Relaxed structures: P4/mmm TiAl(110) on F-43m CdS(110)

3 cells of TiAl(110) on 2 of CdS(110), with [001] along [1-10]; the film is strained by +2.1% and −1.5% in the plane and −0.2% along its normal. The learned potential PET-MAD placed the film on the substrate, for up to three pairs of terminations. DFT then relaxed up to 6 Å on each side of the interface, with the rest of the substrate held and the rest of the film rigid, and the same atoms of each slab alone.

The interface (18 Al, 22 Cd, 22 S and 18 Ti atoms), relaxed in r2SCAN+rVV10:
80
Lattice="4.1451 0 0 0 11.7241 0 0 0 46.08" pbc="T T F"
S 2.08 1.59 6.677
S 2.08 7.452 6.677
Cd 0.007 0.443 7.326
Cd 0.007 6.305 7.326
Cd 2.078 2.964 8.774
Cd 2.078 8.827 8.774
S 0.005 4.418 8.943
S 0.005 10.28 8.943
S 2.076 1.511 10.915
S 2.076 7.373 10.915
Cd 0.003 0.048 11.009
Cd 0.003 5.91 11.009
Cd 2.072 2.931 13.019
S 0 4.396 13.019
Cd 2.072 8.793 13.019
S 0 10.258 13.019
Cd 0 0 15.092
S 2.072 1.466 15.092
Cd 0 5.862 15.092
S 2.072 7.327 15.092
Cd 2.072 2.931 17.164
S 0 4.396 17.164
Cd 2.072 8.793 17.164
S 0 10.258 17.164
Cd 0 0 19.237
S 2.072 1.466 19.237
Cd 0 5.862 19.237
S 2.072 7.327 19.237
Cd 2.072 2.931 21.309
S 0 4.396 21.309
Cd 2.072 8.793 21.309
S 0 10.258 21.309
Cd 4.119 0.084 23.314
Cd 0.064 5.873 23.348
S 2.134 7.316 23.365
S 2.051 1.548 23.46
S 4.043 10.215 25.254
Cd 2.28 3.036 25.515
S 0.189 4.538 25.474
Cd 1.989 8.726 25.462
Cd 0.559 11.256 27.437
Cd 3.167 5.736 27.476
S 1.094 7.747 27.691
S 2.949 2.034 27.876
Ti 0.961 1.702 29.373
Al 3.064 3.813 29.545
Ti 1.064 5.903 29.577
Ti 1.012 9.492 29.596
Al 3.024 11.383 29.676
Al 3.095 7.725 29.818
Al 3.066 1.786 31.478
Ti 1.001 3.697 31.455
Al 3.089 5.686 31.574
Al 3.081 9.627 31.632
Ti 0.994 11.586 31.577
Ti 1.021 7.657 31.686
Al 3.077 3.722 33.491
Al 3.076 11.596 33.529
Ti 1.004 1.808 33.551
Ti 1.009 5.652 33.577
Al 3.083 7.634 33.565
Ti 1.008 9.635 33.608
Al 3.077 1.789 35.519
Ti 1.007 3.743 35.515
Al 3.077 5.697 35.519
Ti 1.007 7.651 35.515
Al 3.077 9.605 35.519
Ti 1.007 11.559 35.515
Ti 1.004 1.789 37.48
Al 3.077 3.743 37.508
Ti 1.004 5.697 37.48
Al 3.077 7.651 37.508
Ti 1.004 9.605 37.48
Al 3.077 11.559 37.508
Al 3.074 1.789 39.441
Ti 1.002 3.741 39.44
Al 3.074 5.697 39.441
Ti 1.002 7.649 39.44
Al 3.074 9.605 39.441
Ti 1.002 11.557 39.44

The strained slab of P4/mmm TiAl(110) alone (18 Al and 18 Ti atoms), relaxed in r2SCAN+rVV10:
36
Lattice="4.1451 0 0 0 11.7241 0 0 0 23.04" pbc="T T F"
Ti 1.02 1.823 6.626
Al 3.093 3.777 6.614
Ti 1.02 5.732 6.626
Al 3.093 7.686 6.614
Ti 1.02 9.639 6.626
Al 3.093 11.593 6.614
Al 3.093 1.823 8.519
Al 3.093 5.731 8.52
Al 3.093 9.639 8.52
Ti 1.021 3.777 8.58
Ti 1.021 7.685 8.58
Ti 1.021 11.593 8.58
Ti 1.021 1.823 10.549
Al 3.093 3.777 10.531
Ti 1.021 5.731 10.549
Al 3.093 7.685 10.531
Ti 1.021 9.639 10.549
Al 3.093 11.593 10.531
Al 3.093 1.823 12.496
Ti 1.022 3.777 12.492
Al 3.093 5.731 12.496
Ti 1.022 7.685 12.492
Al 3.093 9.639 12.496
Ti 1.022 11.593 12.492
Ti 1.019 1.823 14.457
Al 3.092 3.777 14.486
Ti 1.019 5.731 14.457
Al 3.092 7.685 14.486
Ti 1.019 9.639 14.457
Al 3.092 11.593 14.486
Al 3.089 1.823 16.419
Ti 1.017 3.775 16.417
Al 3.089 5.731 16.419
Ti 1.017 7.683 16.417
Al 3.089 9.639 16.419
Ti 1.017 11.591 16.417
